Relaxed crystal structures

Bi2O2(SO4) (C2/c), relaxed in HSE06:
{"group": "C2/c", "cell": {"a": 14.16, "b": 4.291, "c": 8.208, "beta": 106.51}, "sites": [["Bi", "8f", 0.1684, -0.0265, 0.0844], ["S", "4e", 0, 0.4529, 0.25], ["O", "8f", 0.0121, 0.2519, 0.4003], ["O", "8f", 0.0893, 0.3556, 0.7763], ["O", "8f", 0.2493, 0.4656, 0.6223]]}

LaBiO3 (Pnma), relaxed in HSE06:
{"group": "Pnma", "cell": {"a": 6.25, "b": 8.815, "c": 5.966}, "sites": [["La", "4c", 0.0537, 0.25, 0.9806], ["Bi", "4b", 0, 0, 0.5], ["O", "4c", 0.4202, 0.25, 0.1503], ["O", "8d", 0.3103, 0.0788, 0.6852]]}

Bi3IrO6 (Ia-3), relaxed in HSE06:
{"group": "Ia-3", "cell": {"a": 10.82}, "sites": [["Ir", "8b", 0.25, 0.25, 0.25], ["Bi", "24d", -0.0429, 0, 0.25], ["O", "48e", 0.3675, 0.1537, 0.3702]]}

BiAuO3 (Pbcm), relaxed in HSE06:
{"group": "Pbcm", "cell": {"a": 4.15, "b": 12.993, "c": 5.557}, "sites": [["Bi", "4d", 0.6907, 0.0755, 0.75], ["Au", "4d", 0.0976, 0.1704, 0.25], ["O", "4c", 0.8651, 0.25, 0], ["O", "8e", 0.2767, 0.0727, 0.0124]]}

BiAu3O6 (R3m), relaxed in r2SCAN:
{"group": "R3m", "cell": {"a": 6.819, "c": 12.239}, "sites": [["Bi", "3a", 0, 0, 0.024], ["Au", "9b", 0.4991, 0.5009, -0.0292], ["O", "9b", 0.1938, 0.8062, 0.0314], ["O", "9b", 0.8205, 0.1795, -0.0821]]}

BiAuO2 (C2/c), relaxed in HSE06:
{"group": "C2/c", "cell": {"a": 14.543, "b": 4.625, "c": 5.976, "beta": 125.65}, "sites": [["Bi", "4e", 0, 0.2023, 0.25], ["Au", "4c", 0.25, 0.25, 0], ["O", "8f", 0.095, -0.1058, 0.2086]]}
